Relaxed structures from a DFT study of the 180° domain wall on (21-30) in wurtzite Al0.917Sc0.083N

They can include metastable forms and reference structures, such as a clean host or a free molecule. Learned potentials proposed many of the starting structures, and made any amorphous part.

The alloy with the wall at one place (Al99N108Sc9), relaxed in r2SCAN+rVV10:
216
Lattice="9.9922 0 0 0 8.3063 0 0.0017 2.9416 27.8295" pbc="T T T"
N 2.671 0.264 0.378
Al 4.581 0.276 0.374
N 7.668 0.265 0.37
Al 9.586 0.267 0.4
Al 2.085 1.998 0.745
N 5.187 2.014 0.718
Al 7.101 1.998 0.732
N 0.179 1.959 0.848
N 2.594 5.588 1.422
Al 4.579 5.594 1.429
N 7.574 5.59 1.445
Sc 9.705 5.595 1.46
Al 2.11 7.402 1.734
N 5.144 7.373 1.722
Al 7.052 7.38 1.691
N 0.244 7.509 1.776
N 2.705 2.598 2.415
Al 4.591 2.605 2.407
N 7.671 2.621 2.409
Al 9.574 2.564 2.499
Al 2.117 4.351 2.795
N 5.146 4.386 2.766
Al 7.058 4.363 2.758
N 0.252 4.253 2.909
N 7.712 8.049 3.327
Al 4.563 7.962 3.446
N 2.664 7.958 3.456
Al 9.599 8 3.46
Al 2.085 1.427 3.78
N 5.181 1.423 3.774
Al 7.084 1.448 3.775
N 0.188 1.418 3.866
N 7.718 4.814 4.46
Al 9.605 4.908 4.53
N 2.665 4.98 4.488
Al 4.561 4.972 4.48
N 0.12 6.743 4.825
Al 2.075 6.757 4.81
N 5.079 6.758 4.805
Sc 7.162 6.755 4.818
N 2.689 2.022 5.453
Al 4.59 2.009 5.479
N 7.671 1.976 5.514
Al 9.578 2.006 5.542
Al 2.089 3.778 5.835
N 5.178 3.782 5.825
Al 7.084 3.743 5.856
N 0.189 3.767 5.906
N 2.643 7.361 6.527
Al 4.557 7.354 6.522
Al 9.61 7.359 6.58
N 7.729 7.395 6.684
N 5.182 0.815 6.833
Al 2.09 0.854 6.806
N 0.188 0.83 6.895
Al 7.08 0.83 6.897
N 2.683 4.391 7.51
Al 4.584 4.386 7.521
N 7.673 4.385 7.552
Al 9.578 4.381 7.577
Al 2.087 6.13 7.871
N 0.185 6.15 7.92
N 5.18 6.156 7.861
Al 7.081 6.155 7.926
N 2.737 1.533 8.413
Al 4.614 1.447 8.522
N 7.636 1.447 8.594
Al 9.54 1.43 8.582
N 0.176 3.192 8.93
Al 2.088 3.223 8.871
N 5.18 3.22 8.881
Al 7.075 3.218 8.926
N 2.725 6.597 9.57
Al 4.607 6.706 9.581
N 7.64 6.738 9.632
Al 9.544 6.741 9.614
N 0.048 8.533 9.947
Sc 2.133 8.542 9.863
N 5.136 8.511 9.89
Al 7.068 8.528 9.934
N 2.658 3.756 10.596
Al 4.571 3.785 10.581
N 7.684 3.802 10.625
Al 9.577 3.791 10.63
Al 2.086 5.502 10.948
N 0.172 5.568 10.979
N 5.177 5.55 10.968
Al 7.068 5.555 10.983
Al 4.632 9.149 11.607
N 2.763 9.268 11.632
N 7.61 9.121 11.655
Al 9.506 9.129 11.653
N 5.228 2.588 11.856
N 0.127 2.591 11.999
Al 2.042 2.628 11.983
Al 7.093 2.605 11.966
N 2.715 5.992 12.658
Al 4.602 6.146 12.683
N 7.643 6.167 12.678
Al 9.53 6.165 12.675
N 0.069 7.946 13.022
Sc 2.144 7.941 13.021
Al 7.055 7.936 13.03
N 5.125 7.954 13.022
N 2.537 3.177 13.713
Sc 4.613 3.192 13.732
N 7.621 3.184 13.717
Al 9.537 3.191 13.721
Al 2.003 4.91 14.008
N 0.07 4.974 14.023
Al 7.127 4.99 14.05
N 5.23 5.099 14.08
N 7.667 8.528 14.712
Al 9.572 8.569 14.723
Al 4.616 8.536 14.774
N 2.72 8.689 14.788
N 0.112 2.019 15.097
Al 2.037 2.047 15.106
Al 7.115 1.967 15.094
N 5.227 1.909 15.188
N 2.103 5.38 15.804
Al 0.205 5.531 15.837
Al 5.308 5.592 15.874
N 7.246 5.573 15.862
Sc 2.62 7.298 16.241
N 4.725 7.311 16.2
Al 7.773 7.338 16.162
N 9.762 7.346 16.189
Al 0.231 2.609 16.905
N 2.15 2.585 16.919
Al 5.296 2.595 16.917
N 7.221 2.62 16.858
Al 2.766 4.325 17.185
N 4.667 4.361 17.175
Al 7.778 4.353 17.188
N 9.661 4.376 17.219
N 7.14 8.047 17.761
Al 0.268 7.964 17.934
Al 5.254 7.978 17.861
N 2.146 8.004 18.091
N 9.654 9.724 18.241
Al 7.764 9.754 18.2
N 4.662 9.735 18.253
Al 2.762 9.752 18.277
N 7.109 4.821 18.877
Al 5.229 4.934 18.906
Al 0.298 4.972 18.91
N 2.214 4.982 18.908
N 9.74 6.74 19.26
Al 2.787 6.757 19.323
N 4.739 6.757 19.267
Sc 7.665 6.75 19.266
Al 0.266 10.321 19.94
N 7.166 10.285 19.917
N 2.164 10.345 19.974
Al 5.26 10.311 19.954
Al 7.753 3.743 20.263
Al 2.76 3.796 20.297
N 4.659 3.777 20.292
N 9.666 3.787 20.262
Al 0.287 7.352 20.959
N 2.192 7.35 21.017
Al 5.233 7.366 21.019
N 7.116 7.411 21.13
Al 2.755 9.14 21.313
N 4.644 9.138 21.308
N 9.673 9.124 21.288
Al 7.756 9.161 21.308
N 7.169 4.392 21.949
Al 0.253 4.384 21.969
N 2.157 4.39 21.995
Al 5.259 4.386 21.986
N 4.642 6.145 22.336
Al 7.754 6.14 22.346
N 9.666 6.166 22.291
Al 2.755 6.15 22.355
N 7.11 9.843 22.921
Al 0.292 9.724 22.98
N 2.198 9.734 23.022
Al 5.227 9.756 22.999
Al 7.752 3.231 23.327
N 9.663 3.172 23.308
Al 2.758 3.209 23.353
N 4.653 3.219 23.358
N 7.09 6.604 24.028
Al 5.218 6.718 24.042
Al 0.287 6.751 23.983
N 2.196 6.746 24.063
N 9.771 8.541 24.342
Al 2.768 8.534 24.384
N 4.709 8.534 24.39
Sc 7.682 8.531 24.388
Al 0.26 3.769 25.003
N 7.144 3.746 25.062
N 2.161 3.791 25.062
Al 5.248 3.775 25.072
N 9.599 5.5 25.199
Al 7.723 5.503 25.371
Al 2.768 5.553 25.434
N 4.668 5.55 25.433
Al 0.297 9.19 26.048
N 2.193 9.132 26.106
Al 5.215 9.153 26.142
N 7.076 9.197 26.24
Al 2.743 10.912 26.412
N 4.653 10.914 26.413
Al 7.748 10.916 26.427
N 9.686 10.944 26.394
Sc 0.099 6.154 27.064
N 2.218 6.156 27.125
Al 5.263 6.18 27.109
N 7.246 6.169 27.101
N 9.585 8.074 27.326
Al 2.751 7.912 27.449
N 4.669 7.924 27.468
Al 7.693 7.975 27.48
